Relaxed surfaces of YN (P63/mmc)

Miller indices refer to the conventional cell with roughly a = 4.0 Å, c = 4.9 Å. A slab's termination, or an adsorbate's site, needn't be the most stable one. Unless it was free, the lattice is the bulk crystal's, which may come from another functional.

A (11-20) slab (14 N and 14 Y atoms), relaxed in r2SCAN:
28
Lattice="4.9047 0 0 0 6.9604 0 0 0 27.3558" pbc="T T F"
Y 1.226 2.348 7.689
Y 3.679 4.613 7.689
N 3.679 2.419 7.765
N 1.226 4.542 7.765
N 1.226 1.181 9.635
N 3.679 5.779 9.635
Y 3.679 1.172 9.658
Y 1.226 5.789 9.658
Y 1.226 2.326 11.668
N 3.679 2.321 11.676
N 1.226 4.64 11.676
Y 3.679 4.635 11.668
N 1.226 1.164 13.678
Y 3.679 1.159 13.678
Y 1.226 5.801 13.678
N 3.679 5.797 13.678
Y 1.226 2.326 15.688
N 3.679 2.321 15.68
N 1.226 4.64 15.68
Y 3.679 4.635 15.688
N 1.226 1.181 17.72
Y 3.679 1.172 17.697
Y 1.226 5.789 17.697
N 3.679 5.779 17.72
N 3.679 2.419 19.59
N 1.226 4.542 19.59
Y 1.226 2.348 19.666
Y 3.679 4.613 19.666

A (10-10) slab (8 N and 8 Y atoms), relaxed in r2SCAN:
16
Lattice="4.0186 0 0 0 4.9047 0 0 0 26.9007" pbc="T T F"
Y 2.009 3.679 7.703
N 2.009 1.226 7.763
Y 0 1.226 8.806
N 0 3.679 8.776
Y 0 3.679 11.139
N 0 1.226 11.152
Y 2.009 1.226 12.288
N 2.009 3.679 12.282
N 2.009 1.226 14.619
Y 2.009 3.679 14.612
N 0 3.679 15.749
Y 0 1.226 15.762
N 0 1.226 18.125
Y 0 3.679 18.095
N 2.009 3.679 19.137
Y 2.009 1.226 19.197

A (21-30) slab (16 N and 16 Y atoms), relaxed in r2SCAN:
32
Lattice="4.9047 0 0 0 10.6322 0 0 0 24.9462" pbc="T T F"
Y 1.226 8.259 7.735
N 3.679 8.2 7.816
Y 3.679 6.038 8.15
N 1.226 6.132 8.222
Y 1.226 1.512 8.975
N 3.679 1.494 9.032
N 1.226 9.896 9.357
Y 3.679 9.872 9.383
Y 1.226 5.296 10.319
N 3.679 5.304 10.296
N 1.226 2.96 10.696
Y 3.679 2.993 10.71
Y 1.226 9.125 11.589
N 3.679 9.128 11.601
N 1.226 6.857 12.029
Y 3.679 6.864 12.025
Y 1.226 2.25 12.921
N 3.679 2.257 12.917
N 1.226 10.617 13.346
Y 3.679 10.62 13.358
Y 1.226 6.12 14.236
N 3.679 6.153 14.25
Y 3.679 3.818 14.627
N 1.226 3.809 14.65
N 3.679 9.85 15.589
Y 1.226 9.873 15.564
N 1.226 7.619 15.914
Y 3.679 7.601 15.971
N 3.679 2.982 16.724
Y 1.226 3.076 16.796
N 1.226 0.914 17.13
Y 3.679 0.854 17.212

A (10-11) slab (10 N and 10 Y atoms), relaxed in r2SCAN:
20
Lattice="4.0186 0 0 2.0093 6.014 0 0 0 29.0184" pbc="T T F"
Y 2.009 0.531 7.887
N 2.009 5.879 8.588
N 2.009 2.189 9.219
Y 4.019 1.679 10.153
Y 2.009 4.317 10.331
N 4.019 3.707 11.381
N 4.019 0.3 11.95
Y 4.019 5.629 12.832
Y 4.019 2.31 13.348
N 2.009 1.664 14.286
N 4.019 4.294 14.732
Y 2.009 3.649 15.67
Y 2.009 0.33 16.186
N 2.009 5.659 17.068
N 2.009 2.251 17.637
Y 4.019 1.642 18.687
Y 2.009 4.279 18.865
N 4.019 3.769 19.8
N 4.019 0.08 20.43
Y 4.019 5.427 21.131

A (22-41) slab (44 N and 44 Y atoms), relaxed in r2SCAN:
88
Lattice="6.9604 0 0 0 20.0263 0 0 0 26.1263" pbc="T T F"
Y 4.597 4.049 7.625
N 2.507 3.989 7.825
Y 5.843 16.356 8.101
N 4.575 6.143 8.281
Y 2.274 6.16 8.264
N 0.969 16.306 8.314
Y 4.629 8.473 8.739
Y 1.203 18.488 8.709
N 5.854 18.468 8.702
N 2.431 8.471 8.874
Y 5.801 0.742 9.128
N 1.003 0.759 9.307
Y 2.336 10.804 9.258
N 4.567 10.793 9.288
Y 1.236 3.13 9.437
N 5.739 3.223 9.395
Y 4.638 13.099 9.681
N 2.468 13.101 9.837
Y 2.238 15.477 9.939
N 4.699 15.575 9.896
N 1.148 5.683 10.152
Y 5.829 5.664 10.155
N 5.778 8.03 10.645
N 2.331 18.04 10.6
Y 4.6 18.012 10.587
Y 1.169 8.04 10.721
N 4.664 0.407 11.026
Y 2.309 0.414 11.109
N 1.174 10.415 11.179
Y 5.797 10.408 11.172
N 2.336 2.818 11.539
Y 4.642 2.826 11.489
N 5.774 12.823 11.611
Y 1.184 12.807 11.668
Y 5.798 15.202 12.015
Y 2.313 5.185 12.067
N 4.651 5.208 12.081
N 1.15 15.202 12.072
Y 1.159 17.564 12.512
N 5.791 17.595 12.491
Y 4.621 7.594 12.622
N 2.319 7.603 12.675
N 1.154 20.024 13.032
Y 5.829 20.021 12.979
Y 2.349 10.002 13.147
N 4.634 9.999 13.095
Y 1.14 2.403 13.505
N 5.799 2.394 13.451
N 2.311 12.428 13.636
Y 4.639 12.459 13.615
N 1.17 4.789 14.046
Y 5.793 4.811 14.059
Y 2.318 14.821 14.111
N 4.63 14.821 14.054
N 2.294 17.199 14.516
Y 4.664 17.215 14.459
Y 1.162 7.17 14.638
N 5.817 7.179 14.587
N 4.654 19.608 14.948
Y 5.789 9.582 15.017
Y 2.317 19.614 14.954
N 1.184 9.589 15.1
Y 4.65 1.956 15.405
N 2.297 1.966 15.482
Y 1.12 12.01 15.539
N 5.811 11.983 15.526
Y 2.349 4.333 15.971
N 4.628 4.313 15.974
N 1.219 14.447 16.231
Y 5.718 14.546 16.188
N 5.948 16.921 16.29
Y 1.158 16.924 16.445
N 2.259 6.774 16.732
Y 4.716 6.867 16.69
N 4.483 9.237 16.82
N 1.087 19.23 16.838
Y 5.816 19.218 16.869
Y 2.321 9.254 16.999
N 5.911 1.525 17.253
Y 1.148 1.523 17.388
Y 4.683 11.534 17.417
N 2.373 11.555 17.424
N 1.094 3.853 17.846
N 4.449 13.717 17.812
Y 5.755 3.836 17.863
Y 2.363 13.667 18.026
N 5.987 6.007 18.301
Y 1.117 5.948 18.501

A (22-41) slab (22 N and 22 Y atoms), relaxed in r2SCAN:
44
Lattice="6.9604 0 0 3.4802 10.0131 0 0 0 25.6342" pbc="T T F"
Y 4.621 4.002 7.635
N 2.529 3.933 7.818
Y 2.288 6.11 8.232
N 4.584 6.099 8.282
Y 4.636 8.436 8.72
N 9.381 8.431 8.792
Y 5.816 0.716 9.173
N 1.033 0.717 9.307
Y 1.255 3.099 9.439
N 5.756 3.193 9.421
N 8.122 5.648 10.128
Y 5.839 5.626 10.159
N 5.789 8.004 10.622
Y 8.123 8.018 10.653
Y 2.306 0.408 11.135
N 4.669 0.417 11.09
Y 4.649 2.812 11.53
N 2.339 2.807 11.567
Y 2.314 5.163 12.057
N 4.66 5.184 12.097
Y 4.613 7.582 12.58
N 9.286 7.601 12.571
Y 5.828 0.012 13.054
N 4.634 10.006 13.063
N 5.781 2.41 13.537
Y 1.166 2.431 13.577
Y 5.791 4.781 14.104
N 8.102 4.787 14.068
N 5.771 7.177 14.545
Y 8.135 7.186 14.499
Y 5.798 9.589 14.981
N 8.132 9.603 15.012
N 2.319 1.945 15.506
Y 4.601 1.968 15.475
N 4.684 4.401 16.213
Y 2.226 4.495 16.195
N 2.448 6.876 16.328
Y 4.625 6.878 16.461
N 4.54 9.176 16.842
Y 9.285 9.171 16.914
Y 1.192 1.484 17.402
N 5.856 1.495 17.352
N 7.911 3.661 17.816
Y 5.82 3.592 17.999

A (31-41) slab (22 N and 22 Y atoms), relaxed in r2SCAN:
44
Lattice="6.3408 0 0 -2.5732 11.4227 0 0 0 25.8756" pbc="T T F"
N 4.522 0.473 7.851
Y -0.222 1.959 8.208
Y 3.112 10.218 8.268
N 1.694 3.328 8.791
N 0.91 0.147 8.916
Y 2.916 1.369 9.129
Y 3.456 4.74 9.174
N 4.794 3.039 9.73
N -0.986 6.3 9.682
Y 0.816 7.722 10.071
Y 0.308 4.469 10.212
N 2.745 9.258 10.315
N 2.173 5.981 10.662
Y -1.559 10.774 11.015
Y 4.042 7.44 11.094
N 2.889 0.758 11.45
N -0.331 8.877 11.605
Y 4.755 2.265 11.911
Y 1.588 10.384 12.033
N 0.304 3.762 12.442
N 6.046 0.419 12.545
Y 2.171 5.243 12.887
Y 1.597 1.938 12.989
N 4.062 6.762 13.33
N 3.463 3.42 13.434
Y -0.394 8.22 13.842
Y -0.987 4.916 13.964
N 1.525 9.727 14.271
N 0.879 6.424 14.426
Y 3.493 11.164 14.782
Y 2.754 7.83 14.861
N 1.594 1.2 15.213
N -1.551 9.346 15.561
Y 3.46 2.713 15.664
Y 0.378 10.882 15.804
N 5.315 4.143 16.145
N 4.753 0.882 16.194
Y 0.312 2.441 16.701
Y 0.852 5.813 16.747
N 2.857 7.035 16.959
N 2.074 3.854 17.084
Y 4.423 8.386 17.607
Y 3.989 5.223 17.668
N -0.755 6.709 18.025
